Relaxed structures from a DFT study of these cases:
- the reaction N-H* + hexyne → N-(hexyne·H)* (hexyne = 3-hexyne) on AlN(0001), with NH2 on three in four of the top Al atoms and NH3 on the rest
- 3-hexyne adsorbed on AlN(0001), with NH2 on three in four of the top Al atoms and NH3 on the rest

They can include metastable forms and reference structures, such as a clean host or a free molecule. Learned potentials proposed many of the starting structures, and made any amorphous part.

A slab (Al48C6H46N60), relaxed in r2SCAN+rVV10 with the first 57 atoms held:
160
Lattice="10.7517 0 0 -5.3759 9.3113 0 0 0 35" pbc="T T F"
H 1.787 0.009 6
H -0.886 1.552 6
H 1.786 3.095 6
H 7.163 3.113 6
H 4.49 4.656 6
H 1.787 6.216 6
H 7.163 6.199 6
H -0.885 7.759 6
H 1.787 9.303 6
N 7.169 0.002 7.022
N 4.48 1.552 7.023
N 9.854 1.552 7.022
N 1.793 3.106 7.022
N 7.169 3.103 7.022
N -0.896 4.656 7.023
N 4.478 4.656 7.022
N -3.583 6.209 7.023
N 1.793 6.206 7.022
N -0.897 7.76 7.023
N 4.48 7.759 7.023
N -3.583 9.31 7.023
Al 3.621 0.063 7.587
Al 0.896 1.552 7.617
Al 6.199 1.552 7.587
Al 3.62 3.04 7.587
Al -1.755 3.167 7.587
Al 0.823 4.656 7.587
Al 6.272 4.656 7.617
Al -1.755 6.144 7.587
Al 3.62 6.271 7.587
Al 0.896 7.76 7.617
Al 6.199 7.759 7.587
Al 3.621 9.248 7.587
N 3.584 0 9.482
N 8.96 0 9.482
N 0.896 1.552 9.482
N 6.272 1.552 9.482
N -1.792 3.104 9.482
N 3.584 3.104 9.482
N 0.896 4.656 9.482
N 6.272 4.656 9.482
N -1.792 6.208 9.482
N 3.584 6.208 9.482
N -4.48 7.759 9.482
N 0.896 7.759 9.482
Al 1.792 0 10.07
Al 7.168 0 10.07
Al -0.896 1.552 10.07
Al 4.48 1.552 10.07
Al 1.792 3.104 10.07
Al 7.168 3.104 10.07
Al -0.896 4.656 10.07
Al 4.48 4.656 10.07
Al -3.584 6.208 10.07
Al 1.792 6.208 10.07
Al -0.896 7.759 10.07
Al 4.48 7.759 10.07
N 1.784 3.101 11.948
N 7.165 3.11 11.937
N -0.889 7.76 11.945
N 1.791 0.002 11.954
N 9.857 1.541 11.956
N 4.477 1.551 11.954
N -0.892 4.655 11.951
N 4.477 4.659 11.954
N 1.798 6.213 11.957
N 7.162 6.213 11.951
N 4.482 7.759 11.958
N 1.795 9.307 11.954
Al 6.276 1.555 12.547
Al 8.955 3.099 12.543
Al 0.898 1.55 12.582
Al 3.574 3.106 12.559
Al 0.904 4.66 12.565
Al 6.271 4.657 12.565
Al -1.793 6.213 12.55
Al 3.59 6.214 12.583
Al -4.483 7.767 12.579
Al 0.895 7.759 12.581
Al -1.793 9.303 12.566
Al 3.583 9.3 12.584
N 6.274 1.564 14.419
N 3.563 3.1 14.437
N 8.951 3.099 14.413
N 6.271 4.656 14.431
N -1.795 6.205 14.42
N -1.786 9.3 14.449
N 0.895 1.553 14.46
N 0.901 4.669 14.451
N 3.605 6.22 14.481
N -4.482 7.778 14.474
N 0.894 7.759 14.457
N 3.582 9.285 14.484
Al 4.478 1.555 14.968
Al 9.849 1.558 15.039
Al -0.905 4.654 14.959
Al 7.166 6.206 15.044
Al 1.806 0.019 15.097
Al 7.14 0.009 15.062
Al 1.772 3.111 15.09
Al 7.164 3.113 15.053
Al 4.487 4.638 15.056
Al 1.802 6.219 15.085
Al -0.892 7.74 15.085
Al 4.509 7.749 15.094
N 6.924 0.081 16.911
N 1.881 0.16 16.945
N 4.501 1.526 16.899
N 9.786 1.517 16.889
N 1.601 3.138 16.934
N 7.183 3.229 16.915
N 4.423 4.454 16.888
N -0.982 4.607 16.891
N -3.571 6.296 16.857
N 1.882 6.367 16.931
N -0.892 7.539 16.923
H 3.244 7.569 17.122
H 4.132 9.023 17.071
H 5.347 0.963 17.156
H 3.626 1.098 17.232
H 6.328 3.724 17.18
H -0.209 4.019 17.217
H 3.531 4.067 17.178
H -1.889 4.186 17.171
H -1.815 7.236 17.239
N 4.218 7.978 17.168
H -0.123 1.948 17.264
H 9.028 2.077 17.262
H 4.601 2.478 17.262
H -0.89 5.564 17.252
H 6.656 7.023 17.313
H 1.516 8.451 17.284
H 1.004 0.309 17.43
H 7.671 0.535 17.421
H 7.102 2.344 17.402
H 4.578 5.284 17.437
H 7.197 5.476 17.443
H 0.987 6.538 17.382
H -3.041 8.696 17.411
H 1.906 2.327 17.459
H 1.728 3.975 17.481
H 2.442 5.744 17.493
H -0.544 8.261 17.538
H 5.596 6.006 18.499
C 4.58 7.838 18.592
H 9.219 0.511 18.899
C 5.224 6.799 19.126
H 1.954 8.172 19.396
C 3.999 8.916 19.481
H 7.389 5.486 20.137
C 2.691 8.473 20.143
H 4.724 9.181 20.255
H -3.093 7.212 20.365
C 5.581 6.612 20.568
C -3.67 6.356 20.722
H 2.258 9.284 20.732
H 2.858 7.62 20.803
H 5.033 5.748 20.965
H 5.282 7.467 21.176
H -3.404 6.173 21.765
